Relaxed crystal structures

URh2Si2 (I4/mmm), relaxed in r2SCAN:
{"group": "I4/mmm", "cell": {"a": 4.057, "c": 9.979}, "sites": [["U", "2a", 0, 0, 0], ["Rh", "4d", 0, 0.5, 0.25], ["Si", "4e", 0, 0, 0.3796]]}

Os2Rh2Ir (R-3m), relaxed in r2SCAN:
{"group": "R-3m", "cell": {"a": 2.71, "c": 32.934}, "sites": [["Ir", "3a", 0, 0, 0], ["Rh", "6c", 0, 0, 0.1322], ["Os", "6c", 0, 0, 0.4005]]}

Re2Rh2Ir (R3m), relaxed in r2SCAN:
{"group": "R3m", "cell": {"a": 2.731, "c": 32.862}, "sites": [["Ir", "3a", 0, 0, 0], ["Re", "3a", 0, 0, 0.732], ["Rh", "3a", 0, 0, 0.1317], ["Re", "3a", 0, 0, 0.8648], ["Rh", "3a", 0, 0, 0.2628]]}

Re2RuRh2 (R3m), relaxed in r2SCAN:
{"group": "R3m", "cell": {"a": 2.728, "c": 32.718}, "sites": [["Rh", "3a", 0, 0, 0], ["Re", "3a", 0, 0, 0.7324], ["Rh", "3a", 0, 0, 0.1324], ["Re", "3a", 0, 0, 0.867], ["Ru", "3a", 0, 0, 0.2637]]}

WRe2Rh2 (R-3m), no spin, relaxed in r2SCAN:
{"group": "R-3m", "cell": {"a": 2.753, "c": 33.126}, "sites": [["W", "3a", 0, 0, 0], ["Rh", "6c", 0, 0, 0.2657], ["Re", "6c", 0, 0, 0.1345]]}

Re2TcRh2 (R3m), relaxed in r2SCAN:
{"group": "R3m", "cell": {"a": 2.738, "c": 32.772}, "sites": [["Rh", "3a", 0, 0, 0], ["Re", "3a", 0, 0, 0.7327], ["Rh", "3a", 0, 0, 0.1315], ["Re", "3a", 0, 0, 0.8671], ["Tc", "3a", 0, 0, 0.2641]]}

Tc2OsRh2 (R3m), relaxed in r2SCAN:
{"group": "R3m", "cell": {"a": 2.718, "c": 32.67}, "sites": [["Rh", "3a", 0, 0, 0], ["Tc", "3a", 0, 0, 0.7331], ["Rh", "3a", 0, 0, 0.1326], ["Tc", "3a", 0, 0, 0.8669], ["Os", "3a", 0, 0, 0.2641]]}
